Relaxed structures: Ti3Cd on amorphous ZrO2

The learned potential PET-MAD made the oxide and the electrode by melting and quenching. DFT then relaxed the atoms toward forces of 0.1 eV/Å.

A periodic stack of oxide and electrode (Cd16O84Ti49Zr42), relaxed in r2SCAN:
191
Lattice="10.5 0 0 0 10.5 0 0 0 25.3728" pbc="T T T"
Zr 1.208 6.181 0.039
Zr 3.769 9.922 0.042
Zr 3.558 3.1 0.084
O 8.163 7.8 0.545
Zr 9.523 9.513 0.479
Zr 10.196 2.615 0.714
O 0.378 0.579 0.943
Zr 6.984 1.252 0.943
O 5.505 2.876 1.018
O 0.578 4.544 0.984
O 0.359 7.957 1.036
O 5.165 8.535 0.984
O 3.446 1.177 1.405
O 8.198 3.045 1.351
Zr 6.779 4.63 1.641
O 5.159 6.12 1.566
O 7.922 10.004 1.73
O 2.771 9.235 1.789
O 2.287 6.394 1.981
O 3.236 3.716 2.06
Zr 7.162 8.084 2.248
Zr 1.732 0.631 2.488
Zr 4.014 7.621 2.502
O 7.705 6.09 2.649
O 0.71 2.539 2.683
O 6.091 1.045 2.857
Zr 1.548 4.451 2.917
Zr 4.525 2.416 3.023
Zr 0.945 7.741 3.033
O 5.82 4.032 3.392
O 0.099 5.872 3.387
O 0.566 9.761 3.448
O 5.641 7.994 3.686
O 8.61 8.239 3.713
O 2.906 1.327 4.039
O 2.71 7.825 4.079
O 8.758 1.026 4.31
O 8.493 4.204 4.521
Zr 8.912 6.265 4.535
O 2.422 4.557 4.72
Zr 6.721 0.85 4.822
Zr 9.611 9.65 5
O 5.085 2.209 5.059
O 0.224 7.706 5.153
O 5.125 10.082 5.392
Zr 9.345 2.688 5.462
Zr 6.292 4.115 5.465
O 6.912 6.176 5.571
Zr 6.056 8.145 5.825
O 7.573 9.77 5.804
Zr 3.567 0.714 5.889
O 7.368 2.387 6.099
Zr 2.368 7.78 6.116
O 2.119 9.816 6.207
O 4.3 7.552 6.359
O 0.472 3.459 6.494
O 10.139 0.571 6.637
O 4.607 4.48 6.609
Zr 2.469 4.256 6.679
O 2.835 2.246 7.094
O 1.333 6.072 7.127
Ti 10.119 7.496 7.106
Ti 7.775 6.157 7.452
Ti 8.604 9.845 7.561
Ti 10.066 4.791 7.826
Ti 0.875 9.762 7.901
Ti 7.741 2.953 8.05
Ti 10.432 1.966 8.111
Ti 5.387 4.466 8.351
Cd 5.831 0.682 8.787
Ti 3.036 1.723 8.89
Ti 1.561 6.951 8.956
Cd 3.527 9.326 9.083
Cd 6.566 8.333 9.203
Ti 9.488 8.385 9.665
Cd 4.242 6.566 9.753
Ti 8.704 0.699 9.893
Cd 1.416 4.003 9.972
Ti 7.292 5.495 10.029
Ti 9.285 3.459 10.201
Ti 0.876 0.729 10.545
Cd 3.984 3.699 10.636
Ti 6.608 2.831 10.662
Ti 1.564 8.417 11.091
Ti 10.187 6.214 11.157
Cd 4.106 0.519 11.405
Cd 6.821 10.315 11.825
Ti 7.544 7.493 12.031
Ti 4.636 8.057 12.07
Ti 5.516 5.384 12.204
Ti 2.457 5.981 12.17
Ti 9.91 9.582 12.188
Ti 8.071 4.736 12.291
Cd 8.59 1.997 12.581
Cd 2.348 2.608 12.654
Ti 5.174 2.64 13.145
Ti 2.241 9.838 13.1
Ti 0.201 4.439 13.22
Ti 0.61 7.425 13.643
Cd 0.244 1.195 13.967
Ti 5.282 9.67 14.14
Ti 5.892 6.814 14.393
Cd 8.078 8.989 14.368
Ti 8.765 6.183 14.457
Ti 3.321 7.777 14.503
Ti 6.881 4.146 14.664
Ti 3.441 5.042 14.658
Ti 6.939 1.342 14.804
Ti 3.648 0.893 14.99
Ti 9.328 3.407 15.475
Ti 1.743 2.883 15.631
Ti 0.793 5.439 15.734
Cd 1.35 9.868 15.894
Cd 4.819 3.123 16.114
Cd 9.099 0.252 16.283
Cd 9.809 7.875 16.472
Ti 5.641 0.483 16.923
Ti 4.839 6.314 16.861
Ti 6.819 8.303 16.933
Ti 4.024 9.138 16.862
Ti 7.93 5.252 16.97
Ti 2.102 7.363 17.015
Ti 7.524 2.481 17.322
Ti 2.897 4.594 17.536
Ti 2.736 1.295 17.588
Ti 0.021 2.377 17.777
O 7.023 4.037 18.476
O 6.1 1.441 18.64
O 7.492 8.286 18.704
O 4.814 5.463 18.759
Zr 0.301 5.717 18.83
O 8.694 5.757 18.85
O 1.236 1.131 18.993
O 8.661 1.894 18.989
O 1.471 7.491 18.99
O 3.631 2.249 19.085
Zr 7.758 10.412 19.074
O 0.17 3.565 19.335
O 2.231 5.01 19.352
Zr 6.742 6.44 19.369
Zr 1.211 9.567 19.396
Zr 5.338 3.408 19.622
Zr 3.506 6.906 19.652
Zr 8.668 3.825 19.913
O 9.625 9.806 19.919
Zr 4.431 0.406 20.064
Zr 2.043 2.986 20.229
O 3.195 9.169 20.281
O 6.192 9.955 20.279
O 5.443 7.399 20.643
O 6.69 4.566 20.846
O 10.122 5.38 20.916
O 3.797 4.055 20.97
O 5.502 1.962 21.18
O 2.762 1.222 21.455
O 0.984 8.899 21.484
O 2.938 6.822 21.668
O 8.913 3.067 21.751
O 8.197 7.867 21.881
Zr 6.349 8.722 21.929
Zr 9.588 9.382 21.94
O 1.461 3.414 22.207
Zr 2.799 8.736 22.411
O 7.72 10.495 22.371
O 4.642 9.887 22.462
O 10.407 0.701 22.647
Zr 3.158 4.99 22.687
Zr 10.169 4.725 22.792
Zr 6.445 4.427 22.944
O 8.162 5.397 22.857
O 5.015 5.83 23.001
Zr 5.25 1.372 23.124
Zr 1.721 1.439 23.229
Zr 8.67 1.672 23.166
O 1.394 5.75 23.389
O 4.485 3.362 23.511
O 6.868 2.516 23.712
O 6.319 7.913 23.827
O 2.067 9.963 23.899
Zr 8.254 7.094 24.02
O 9.53 8.807 23.966
O 9.789 3.139 24.164
O 3.599 1.254 24.256
O 3.446 7.965 24.378
O 9.866 6.025 24.546
O 3.287 5.181 24.949
Zr 4.999 6.712 24.936
O 5.736 0.33 25.022
O 1.654 2.578 24.974
O 6.697 5.347 24.987
O 8.702 0.928 25.136

A periodic stack of oxide and electrode (Cd16O84Ti49Zr42), relaxed in r2SCAN:
191
Lattice="10.5 0 0 0 10.5 0 0 0 26.0769" pbc="T T T"
O 8.416 7.338 0.073
O 5.826 7.464 0.211
Zr 2.133 3.622 0.32
Zr 6.961 5.843 0.417
O 2.831 1.71 0.556
Zr 9.309 3.426 0.702
O 0.53 4.919 0.73
O 3.237 6.495 1.014
O 5.377 1.174 1.155
O 0.304 7.363 1.236
Zr 2.132 8.413 1.339
Zr 9.239 8.943 1.275
O 0.374 2.503 1.538
O 7.608 2.654 1.556
O 8.609 5.131 1.784
O 0.636 9.832 1.776
O 3.536 9.969 1.912
O 3.466 3.81 1.962
O 8.8 0.271 2.191
O 5.976 5.267 2.164
Zr 3.851 1.863 2.399
O 8.322 7.995 2.705
Zr 0.093 5.839 2.783
Zr 0.139 1.035 2.925
Zr 3.917 5.801 2.862
O 2.722 7.806 3.211
O 2.12 1.33 3.314
O 6.154 9.775 3.279
Zr 7.379 0.97 3.442
Zr 7.455 4.458 3.387
O 1.902 5.388 3.584
Zr 4.209 9.315 3.709
O 5.132 7.39 3.845
O 9.051 2.144 3.969
O 6.464 2.778 4.058
O 9.461 4.755 4.131
O 10.486 7.315 4.128
O 4.41 1.054 4.306
Zr 7.194 8.318 4.331
O 4.285 4.649 4.568
O 7.249 6.058 4.653
O 8.035 10.217 4.865
O 0.297 0.454 4.964
O 1.111 3.02 5.07
Zr 1.723 7.622 5.191
O 2.814 9.533 5.163
Zr 2.28 1.056 5.411
Zr 2.385 4.505 5.653
Zr 5.358 2.567 5.824
Zr 9.759 2.788 5.817
Zr 9.252 6.098 5.825
Zr 5.342 6.239 5.866
O 3.266 6.556 5.939
O 8.567 8.033 6.031
O 0.77 5.79 6.078
O 6.023 8.162 6.141
O 3.364 2.659 6.19
Zr 9.586 9.858 6.343
O 5.978 4.358 6.559
O 0.731 8.603 6.618
O 8.668 4.279 6.664
O 6.289 1.298 6.906
O 9.024 1.322 7.059
Ti 7.266 7.88 7.635
Ti 7.238 4.987 7.905
Ti 7.461 0.714 8.341
Ti 1.308 9.163 8.396
Cd 2.788 1.055 8.597
Ti 10.385 1.161 8.574
Cd 1.133 3.704 8.566
Cd 4.071 4.077 8.728
Cd 2.455 6.419 8.74
Cd 9.815 6.793 8.819
Cd 4.525 9.372 8.835
Cd 5.355 6.558 9.51
Ti 9.459 9.529 9.649
Cd 8.623 3.306 9.718
Ti 6.929 8.995 10.294
Ti 6.013 3.374 10.652
Ti 7.882 6.129 10.689
Cd 3.007 2.519 10.913
Ti 1.091 7.678 10.89
Cd 0.003 5.046 11.045
Ti 1.333 10.296 11.045
Ti 0.197 2.072 11.111
Ti 8.093 0.853 11.379
Ti 5.175 0.485 11.551
Cd 2.993 5.415 11.622
Ti 3.635 8.625 11.597
Cd 9.299 8.592 12.339
Ti 5.886 5.669 12.356
Ti 7.96 3.688 12.569
Ti 6.141 8.441 12.672
Ti 4.605 3.364 13.009
Ti 0.533 3.399 13.213
Ti 2.48 1.085 13.339
Ti 10.228 0.7 13.52
Ti 0.852 6.455 13.485
Ti 8.262 6.243 13.695
Ti 1.479 8.938 13.666
Ti 6.386 1.558 13.9
Ti 3.819 7.124 13.864
Ti 4.588 9.882 14.329
Ti 7.782 9.719 14.502
Ti 8.718 2.553 14.917
Ti 6.418 4.256 14.94
Cd 2.611 4.563 14.903
Ti 6.26 7.419 15.149
Ti 10.11 4.902 15.283
Ti 4.038 2.126 15.504
Ti 9.851 7.903 15.467
Ti 0.891 2.267 15.6
Ti 2.271 10.318 15.821
Ti 2.151 7.252 15.975
Ti 9.445 0.303 16.399
Ti 6.517 0.662 16.524
Ti 7.88 5.761 16.603
Cd 4.603 5.669 16.801
Cd 4.469 8.68 17.063
Ti 7.756 8.812 17.213
Ti 0.088 6.247 17.538
Ti 8.9 3.036 17.641
Ti 5.84 3.102 17.704
Ti 0.981 8.822 17.76
Ti 3.864 1.028 17.85
Ti 2.53 3.894 17.956
Cd 0.975 1.428 18.249
O 0.954 5.067 18.789
Ti 8.268 0.59 18.993
O 7.752 8.993 19.17
Zr 2.442 6.623 19.454
O 8.882 3.086 19.602
O 5.746 3.268 19.56
O 4.163 0.412 19.65
O 3.181 4.45 19.741
Zr 9.651 8.319 19.71
O 1.362 8.632 19.846
Zr 5.852 9.575 19.862
O 4.013 8.059 20.082
O 9.23 6.258 20.167
Zr 3.84 2.682 20.414
O 9.556 10.491 20.383
Zr 10.382 4.553 20.474
O 6.907 0.723 20.587
Zr 2.734 9.754 20.899
Zr 7.228 3.046 20.966
O 6.536 7.563 21.142
O 2.409 1.288 21.187
O 1.429 6.01 21.351
O 8.716 4.349 21.882
Zr 7.96 6.371 21.944
O 9.577 8.211 21.892
O 4.922 9.788 21.859
O 5.375 2.377 21.952
Zr 4.698 7.475 22.047
O 0.6 3.442 22.064
O 6.34 4.794 22.134
Zr 9.405 10.389 22.321
O 2.808 8.254 22.351
O 1.032 9.971 22.396
O 8.033 1.917 22.545
O 3.167 3.349 22.588
Zr 6.097 0.671 22.853
Zr 0.878 7.878 22.937
Zr 1.754 1.651 23.026
O 3.933 5.811 23.01
Zr 1.909 4.91 23.18
O 7.622 9.812 23.179
O 10.299 1.354 23.438
O 10.373 5.798 23.395
Zr 9.451 3.253 23.547
Zr 5.043 3.932 23.492
O 7.771 6.977 23.762
O 5.166 7.919 23.932
O 3.203 0.839 24.096
O 6.015 2.311 24.466
O 1.908 6.575 24.497
O 0.967 3.373 24.565
O 10.419 8.319 24.645
Zr 7.012 8.516 24.806
O 5.737 10.357 24.861
O 3.317 4.426 25.005
O 5.695 5.167 25.1
Zr 4.029 6.639 25.143
O 8.775 4.732 25.215
O 8.748 2.189 25.295
Zr 10.161 6.401 25.334
O 3.109 8.777 25.692
Zr 3.93 0.127 25.793
Zr 7.025 1.323 25.994
O 7.947 9.932 26.031

A periodic stack of oxide and electrode (Cd16O84Ti49Zr42), relaxed in r2SCAN:
191
Lattice="10.5 0 0 0 10.5 0 0 0 25.8768" pbc="T T T"
O 3.5 1.882 0.049
O 6.219 5.012 0.011
Zr 4.493 3.78 0.127
O 9.998 8.025 0.094
O 2.148 8.092 0.185
Zr 8.247 1.852 0.312
O 10.058 2.902 0.476
O 1.398 0.456 0.716
O 9.229 0.057 0.939
O 8.732 5.368 1.063
O 6.635 10.484 1.068
O 4.024 5.399 1.319
O 4.037 10.244 1.379
O 0.752 5.658 1.469
Zr 6.031 6.408 1.49
O 7.676 7.926 1.614
O 1.993 3.186 1.703
O 4.899 7.995 1.756
Zr 9.632 7.147 1.88
Zr 2.731 8.634 2.039
O 4.82 2.938 2.13
Zr 3.18 1.547 2.2
O 7.963 2.903 2.179
Zr 9.925 3.973 2.272
Zr 0.055 0.125 2.471
O 0.538 8.54 2.487
Zr 2.553 4.948 2.738
Zr 5.77 9.633 2.834
O 2.599 6.952 3.12
O 2.129 10.438 3.138
O 10.429 2.033 3.243
O 6.339 5.73 3.26
Zr 6.37 2.375 3.363
O 4.774 0.852 3.565
O 9.113 5.711 3.565
O 7.222 0.571 3.689
O 0.792 4.425 3.946
O 4.11 8.933 4.035
O 2.779 2.279 4.215
O 9.678 9.962 4.182
O 6.796 8.602 4.331
O 3.587 4.964 4.479
Zr 7.229 6.647 4.786
Zr 3.509 7.121 5.044
Zr 3.23 0.123 5.083
Zr 0.84 2.476 5.11
O 6.178 3.208 5.167
O 9.213 7.581 5.292
Zr 8.005 10 5.272
Zr 10.167 5.633 5.412
O 1.231 0.546 5.599
O 1.29 6.868 5.586
Zr 0.423 8.931 5.622
Zr 4.05 3.279 5.715
O 9.677 3.487 5.848
O 5.37 6.666 5.834
O 2.529 8.862 6.022
O 7.927 5.387 6.253
O 7.752 1.226 6.401
O 4.163 1.325 6.352
O 2.073 3.48 6.456
Zr 7.85 3.241 6.781
O 9.503 9.928 6.785
O 4.512 4.296 7.418
Ti 2.106 7.257 7.566
Ti 4.753 6.279 7.688
Ti 2.506 4.56 8.004
Ti 8.411 0.398 8.071
Ti 7.644 6.146 8.066
Cd 10.392 5.73 8.501
Cd 10.142 8.622 8.525
Cd 6.774 8.72 8.49
Cd 4.934 0.948 8.84
Cd 10.265 2.49 9.328
Cd 4.001 8.581 9.291
Ti 5.253 3.984 9.378
Ti 7.653 1.994 10.018
Ti 7.977 4.517 9.968
Ti 1.65 10.403 10.031
Cd 2.623 2.846 10.088
Ti 3.349 5.838 10.302
Ti 8.682 7.183 10.499
Ti 1.255 7.706 10.549
Ti 6.014 6.557 10.578
Ti 9.279 10.154 10.903
Ti 0.726 4.917 11.022
Ti 6.369 10.143 11.059
Ti 4.49 1.686 11.738
Ti 0.859 1.556 11.839
Ti 3.521 9.285 11.938
Ti 6.706 3.109 12.152
Ti 9.323 3.357 12.177
Ti 4.686 4.692 12.371
Ti 7.589 5.59 12.69
Ti 2.394 6.52 12.678
Ti 0.8 9.445 12.677
Ti 10.145 6.801 12.792
Ti 7.573 8.422 12.789
Ti 8.002 0.817 13.005
Ti 2.325 3.583 12.971
Ti 5.125 7.397 13.432
Ti 5.508 10.321 13.707
Cd 2.78 0.82 13.894
Ti 10.464 1.61 14.37
Ti 5.008 2.944 14.417
Ti 0.295 4.611 14.501
Ti 2.827 8.466 14.486
Ti 9.309 9.222 14.656
Cd 8.133 3.31 14.762
Ti 3.3 5.396 14.939
Ti 8.5 6.74 14.974
Ti 6.185 5.444 15.293
Ti 0.697 7.22 15.484
Ti 6.635 8.664 15.629
Cd 2.31 2.769 15.931
Ti 8.488 0.703 16.007
Ti 0.849 10.222 16.033
Cd 3.841 10.079 16.44
Cd 5.697 1.476 16.757
Cd 4.294 7.196 16.925
Cd 9.57 5.33 17.127
Ti 10.197 2.42 17.201
Ti 4.694 4.234 17.166
Ti 9.537 8.509 17.32
Ti 1.841 5.264 17.432
Ti 7.445 3.473 17.549
Cd 7.133 6.706 17.813
Ti 1.817 8.302 17.934
Cd 7.257 10.081 18.193
O 0.223 1.972 18.97
O 4.55 4.322 19.089
O 10.454 8.33 19.139
O 1.809 4.799 19.336
O 2.292 9.634 19.343
O 7.263 3.343 19.404
Zr 0.394 10.462 19.538
Zr 4.423 9.384 19.583
Zr 3.606 6.037 19.77
Zr 0.526 6.405 20
Zr 5.265 2.73 20.089
O 9.861 4.641 20.115
O 4.483 0.913 20.212
O 4.874 7.501 20.306
O 7.255 6.132 20.401
Zr 8.309 8.397 20.376
O 6.481 9.506 20.397
Zr 0.717 3.161 20.725
Zr 8.12 4.322 21.014
O 2.152 7.12 21.05
O 9.489 10.036 21.087
O 1.249 1.107 21.206
O 3.503 2.896 21.373
O 9.665 7.133 21.392
O 4.322 5.382 21.704
O 3.901 9.569 21.681
O 9.45 2.64 21.776
O 6.366 3.34 21.75
O 1.306 4.548 21.999
Zr 6.014 6.446 22.014
Zr 3.067 1.01 22.114
O 7.233 0.834 22.283
O 7.439 8.162 22.311
Zr 5.909 9.637 22.501
Zr 9.222 0.783 22.748
Zr 2.857 7.98 22.77
O 7.721 5.437 22.872
Zr 3.03 4.273 23.005
O 4.921 7.793 23.055
Zr 9.321 7.341 23.353
O 4.899 0.849 23.476
O 2.324 2.3 23.543
Zr 6.401 2.363 23.534
O 0.896 7.761 23.719
O 2.361 9.852 23.681
O 2.901 6.245 23.878
O 9.373 9.341 23.906
O 4.834 3.706 23.974
O 0.161 1.021 24.297
O 10.071 5.665 24.426
O 8.061 3.187 24.477
O 7.907 0.688 24.614
O 6.106 9.364 24.668
O 7.787 7.205 24.82
Zr 8.12 5.143 25.024
Zr 0.776 9.574 24.959
O 2.28 4.266 25.161
Zr 1.367 6.254 25.258
Zr 1.439 2.304 25.416
Zr 5.078 0.356 25.611
O 6.052 2.179 25.71
Zr 7.929 9.158 25.654

A periodic stack of oxide and electrode (Cd16O84Ti49Zr42), relaxed in r2SCAN:
191
Lattice="10.5 0 0 0 10.5 0 0 0 25.4786" pbc="T T T"
Zr 7.752 5.044 0.131
Zr 7.199 8.529 0.098
Zr 3.453 9.121 0.106
O 6.08 3.753 0.158
O 2.356 5.54 0.196
O 8.022 10.404 0.2
O 8.643 2.94 0.285
Zr 6.9 1.777 0.396
Zr 4.45 5.513 0.467
O 10.453 1.194 1.044
O 8.5 7.086 1.141
O 0.588 3.626 1.246
O 3.975 7.495 1.283
O 10.401 9.047 1.424
O 3.734 3.989 1.692
O 2.705 10.078 1.653
O 5.374 1.323 1.763
O 0.538 6.543 1.922
O 6.301 8.916 1.986
O 8.194 4.516 2.154
Zr 1.741 4.917 2.153
O 5.717 5.884 2.178
O 7.783 1.629 2.367
Zr 9.446 2.811 2.376
Zr 1.007 0.085 2.509
Zr 9.519 7.77 2.947
Zr 4.244 2.418 2.992
Zr 4.973 7.604 3.104
Zr 6.774 0.024 3.276
O 2.449 1.592 3.394
O 8.597 9.545 3.508
Zr 6.94 5.103 3.62
O 10.352 1.439 3.738
O 0.093 4.039 3.729
O 2.659 4.279 3.926
O 3.179 7.112 3.942
O 7.997 6.793 4.042
O 0.618 9.306 4.101
O 5.454 3.688 4.239
O 5.276 1.103 4.429
O 0.078 6.766 4.525
O 5.742 9.017 4.513
Zr 1.365 2.74 4.819
O 5.572 6.312 4.818
O 8.035 3.95 4.95
O 7.801 1.033 5.054
Zr 1.72 7.823 5.208
Zr 9.572 10.459 5.291
Zr 3.918 5.074 5.38
Zr 9.685 5.216 5.522
Zr 6.662 2.522 5.68
Zr 7.022 7.65 5.931
O 3.184 3.146 6.028
O 2.924 9.343 6.016
O 8.292 9.103 6.12
O 0.687 1.263 6.2
Zr 4.749 10.259 6.17
O 0.695 4.027 6.348
O 2.665 6.273 6.444
O 8.314 6.247 6.641
O 5.456 1.513 7.027
O 5.46 8.458 7.066
Ti 1.978 0.185 7.387
Ti 3.845 2.381 7.611
Ti 3.373 7.927 7.741
Ti 0.15 2.63 7.778
Ti 1.345 5.354 7.823
Cd 0.31 8.236 7.827
Cd 5.517 5.152 8.143
Cd 9.105 0.03 8.413
Ti 9.027 6.029 8.412
Cd 8.013 3.263 8.702
Ti 6.049 8.573 8.956
Ti 3.675 9.886 9.556
Ti 1.991 1.922 9.754
Ti 0.037 4.326 9.989
Ti 0.978 9.892 10.087
Cd 6.941 0.725 10.2
Cd 2.978 4.583 10.206
Ti 1.306 7.148 10.258
Cd 5.593 3.386 10.439
Ti 7.09 6.354 10.448
Ti 4.191 7.208 10.387
Ti 8.98 8.269 10.411
Ti 9.874 1.716 10.655
Cd 4.402 1.121 11.539
Ti 5.874 8.926 11.69
Ti 8.211 3.814 11.778
Ti 9.87 6.104 12.169
Ti 2.902 8.913 12.193
Ti 0.697 3.755 12.337
Ti 5.802 5.505 12.302
Cd 1.572 1.017 12.422
Ti 0.305 8.568 12.51
Ti 2.291 6.163 12.635
Cd 8.456 10.309 12.569
Ti 7.74 7.424 12.985
Ti 3.956 3.511 13.083
Ti 6.46 1.897 13.528
Ti 4.666 7.534 13.675
Cd 9.503 2.239 14.063
Ti 4.007 0.4 14.187
Ti 8.67 4.975 14.385
Ti 6.325 9.573 14.624
Ti 6.194 4.37 14.691
Ti 0.867 5.195 14.825
Ti 2.025 7.64 14.829
Cd 1.956 2.641 14.909
Ti 9.637 7.434 14.931
Cd 1.127 10.297 14.853
Ti 3.768 5.448 15.221
Ti 6.63 6.821 15.438
Ti 4.769 2.593 15.695
Cd 8.871 10.464 15.688
Ti 4.026 8.907 15.98
Ti 7.586 2.596 16.463
Cd 2.895 0.892 16.989
Ti 10.375 3.199 17.039
Ti 5.787 0.519 17.134
Ti 0.774 8.713 17.083
Ti 8.311 5.221 17.157
Cd 8.438 8.205 17.302
Ti 2.619 4.183 17.509
Ti 5.388 4.893 17.478
Ti 0.567 5.895 17.544
Ti 3.261 6.915 17.627
Ti 5.782 8.273 17.733
O 7.31 1.524 18.175
O 0.298 2.259 18.699
O 5.219 6.518 18.679
O 0.57 9.415 18.836
O 7.753 5.305 19.041
O 2.779 0.823 19.273
O 5.373 3.961 19.346
Zr 7.394 3.315 19.417
O 2.663 3.866 19.468
O 0.463 5.889 19.53
O 3.048 7.56 19.52
Zr 7.363 10.261 19.524
O 5.883 8.712 19.772
Zr 0.764 0.683 19.896
Zr 4.119 2.318 19.981
Zr 0.552 3.904 20.047
Zr 7.104 6.958 20.017
Zr 1.042 7.785 19.988
Zr 3.981 9.59 20.026
Zr 3.951 5.538 20.181
O 8.42 8.56 20.285
O 9.159 0.797 20.408
O 9.021 3.646 20.825
O 2.08 9.519 21.044
O 1.381 1.993 21.327
O 5.659 6.133 21.336
O 4.185 0.803 21.443
O 6.611 2.664 21.355
O 3.987 3.659 21.7
O 7.007 10.435 21.665
O 2.878 6.48 21.803
O 8.316 6.583 21.846
O 0.166 8.257 21.886
O 0.714 4.726 22.011
Zr 8.349 1.618 22.139
O 4.518 8.725 22.05
Zr 8.704 8.71 22.298
Zr 9.221 4.927 22.572
Zr 2.183 8.377 22.819
Zr 2.554 1.564 22.991
Zr 5.381 10.459 23.049
O 9.252 0.01 23.149
Zr 5.624 3.407 23.088
Zr 5.325 7.072 23.098
O 9.511 2.871 23.257
Zr 2.32 5.206 23.363
O 6.81 8.512 23.403
O 7.351 4.56 23.499
O 1.062 6.693 23.684
O 3.141 10.146 23.659
O 6.874 1.603 23.77
O 4.433 1.879 23.79
O 4.464 5.08 23.846
O 1.944 3.295 24.004
O 0.929 1 24.181
O 3.626 7.49 24.173
O 9.186 8.271 24.481
O 9.626 5.297 24.701
O 1.333 8.833 24.829
Zr 0.157 2.744 24.896
O 5.338 9.73 25.046
Zr 10.078 10.148 25.046
O 6.259 6.586 25.089
Zr 0.14 7.095 25.45
